Relaxed structures from a DFT study of SiCl3 adsorbed on Si-terminated ZrSi2(021) (axes c < a < b)

They can include metastable forms and reference structures, such as a clean host or a free molecule. Learned potentials proposed many of the starting structures, and made any amorphous part.

A slab (Cl3Si37Zr18), relaxed in rev-vdW-DF2 with the first 30 atoms held:
58
Lattice="9.9472 0 0 -3.7619 9.2084 0 0 0 25" pbc="T T F"
Si 2.498 0.55 6
Si 4.559 3.619 6
Si 6.621 6.689 6
Si 7.399 1.712 6.352
Si -0.487 4.781 6.352
Si 1.575 7.851 6.352
Zr 9.669 0.187 7.045
Zr 1.783 3.256 7.045
Zr 3.845 6.326 7.045
Zr 4.782 1.242 7.301
Zr 6.844 4.311 7.301
Zr -1.041 7.381 7.301
Si -0.833 2.787 7.994
Si 1.229 5.856 7.994
Si 3.291 8.926 7.994
Si 2.007 0.879 8.345
Si 4.068 3.949 8.345
Si 6.13 7.018 8.345
Si 5.917 2.707 9.291
Si -1.969 5.777 9.291
Si 0.093 8.846 9.291
Si 8.756 0.8 9.642
Si 0.871 3.869 9.642
Si 2.932 6.939 9.642
Zr 3.141 2.345 10.335
Zr 5.202 5.414 10.335
Zr -2.683 8.484 10.335
Zr 6.14 0.33 10.591
Zr 8.202 3.4 10.591
Zr 0.316 6.469 10.591
Si 0.504 1.879 11.271
Si 2.567 4.957 11.31
Si 4.637 8.031 11.27
Si 5.426 3.037 11.633
Si -2.468 6.127 11.654
Si -0.42 9.176 11.654
Si 7.237 1.82 12.59
Si -0.631 4.895 12.582
Si 1.416 7.941 12.582
Si 2.232 2.902 13.028
Si 4.343 6.045 13.027
Si -3.56 9.073 12.983
Zr 4.578 1.358 13.599
Zr 6.66 4.457 13.598
Zr -1.258 7.527 13.651
Zr -0.394 2.484 13.865
Zr 1.661 5.565 13.924
Zr 3.738 8.633 13.866
Si 4.006 3.992 14.326
Si 1.797 0.961 14.541
Si 5.976 7.181 14.54
Si 7.011 1.972 14.927
Si -0.891 5.014 14.91
Si 1.207 8.136 14.911
Si 3.719 4.188 16.61
Cl 1.967 5.35 16.871
Cl 3.398 2.419 17.623
Cl 5.222 5.177 17.622

A slab (Cl3Si37Zr18), relaxed in rev-vdW-DF2 with the first 30 atoms held:
58
Lattice="9.9472 0 0 -3.7619 9.2084 0 0 0 25" pbc="T T F"
Si 2.498 0.55 6
Si 4.559 3.619 6
Si 6.621 6.689 6
Si 7.399 1.712 6.352
Si -0.487 4.781 6.352
Si 1.575 7.851 6.352
Zr 9.669 0.187 7.045
Zr 1.783 3.256 7.045
Zr 3.845 6.326 7.045
Zr 4.782 1.242 7.301
Zr 6.844 4.311 7.301
Zr -1.041 7.381 7.301
Si -0.833 2.787 7.994
Si 1.229 5.856 7.994
Si 3.291 8.926 7.994
Si 2.007 0.879 8.345
Si 4.068 3.949 8.345
Si 6.13 7.018 8.345
Si 5.917 2.707 9.291
Si -1.969 5.777 9.291
Si 0.093 8.846 9.291
Si 8.756 0.8 9.642
Si 0.871 3.869 9.642
Si 2.932 6.939 9.642
Zr 3.141 2.345 10.335
Zr 5.202 5.414 10.335
Zr -2.683 8.484 10.335
Zr 6.14 0.33 10.591
Zr 8.202 3.4 10.591
Zr 0.316 6.469 10.591
Si 0.505 1.888 11.31
Si 2.575 4.962 11.27
Si 4.628 8.018 11.27
Si -0.397 9.176 11.634
Si 5.417 3.057 11.654
Si -2.482 6.107 11.654
Si 7.255 1.825 12.582
Si -0.646 4.871 12.582
Si 1.414 7.959 12.59
Si 2.281 2.975 13.027
Si 4.325 6.003 12.982
Si -3.592 9.041 13.027
Zr 4.598 1.387 13.599
Zr -1.245 7.497 13.599
Zr 6.628 4.457 13.651
Zr -0.4 2.496 13.924
Zr 1.676 5.564 13.865
Zr 3.73 8.622 13.865
Si 1.943 0.922 14.327
Si 3.914 4.111 14.54
Si 5.921 7.1 14.54
Si 6.996 1.945 14.911
Si -0.855 5.066 14.911
Si 1.188 8.111 14.927
Si 1.656 1.114 16.611
Cl -0.09 2.285 16.872
Cl 3.165 2.092 17.623
Cl -2.439 8.555 17.623

A slab (Cl3Si37Zr18), relaxed in rev-vdW-DF2 with the first 30 atoms held:
58
Lattice="9.9472 0 0 -3.7619 9.2084 0 0 0 25" pbc="T T F"
Si 2.498 0.55 6
Si 4.559 3.619 6
Si 6.621 6.689 6
Si 7.399 1.712 6.352
Si -0.487 4.781 6.352
Si 1.575 7.851 6.352
Zr 9.669 0.187 7.045
Zr 1.783 3.256 7.045
Zr 3.845 6.326 7.045
Zr 4.782 1.242 7.301
Zr 6.844 4.311 7.301
Zr -1.041 7.381 7.301
Si -0.833 2.787 7.994
Si 1.229 5.856 7.994
Si 3.291 8.926 7.994
Si 2.007 0.879 8.345
Si 4.068 3.949 8.345
Si 6.13 7.018 8.345
Si 5.917 2.707 9.291
Si -1.969 5.777 9.291
Si 0.093 8.846 9.291
Si 8.756 0.8 9.642
Si 0.871 3.869 9.642
Si 2.932 6.939 9.642
Zr 3.141 2.345 10.335
Zr 5.202 5.414 10.335
Zr -2.683 8.484 10.335
Zr 6.14 0.33 10.591
Zr 8.202 3.4 10.591
Zr 0.316 6.469 10.591
Si 0.511 1.894 11.298
Si 2.572 4.954 11.297
Si 4.625 8.019 11.298
Si -2.463 6.093 11.636
Si -0.387 9.185 11.636
Si 5.417 3.043 11.658
Si 7.252 1.811 12.587
Si -0.632 4.851 12.587
Si 1.454 7.959 12.586
Si -3.572 9.082 12.896
Si 2.253 2.933 13.08
Si 4.322 6.013 13.079
Zr -1.196 7.485 13.53
Zr 4.569 1.377 13.644
Zr 6.638 4.458 13.645
Zr 1.67 5.56 13.89
Zr -0.414 2.462 13.983
Zr 3.748 8.66 13.98
Si 1.861 0.796 14.437
Si 6.151 7.185 14.436
Si 3.887 4.07 14.584
Si 6.942 2.018 14.903
Si -0.865 5.054 14.918
Si 1.179 8.099 14.918
Si -3.527 9.052 16.064
Cl -0.152 2.057 16.68
Cl 4.22 8.571 16.671
Cl -2.553 8.392 17.784
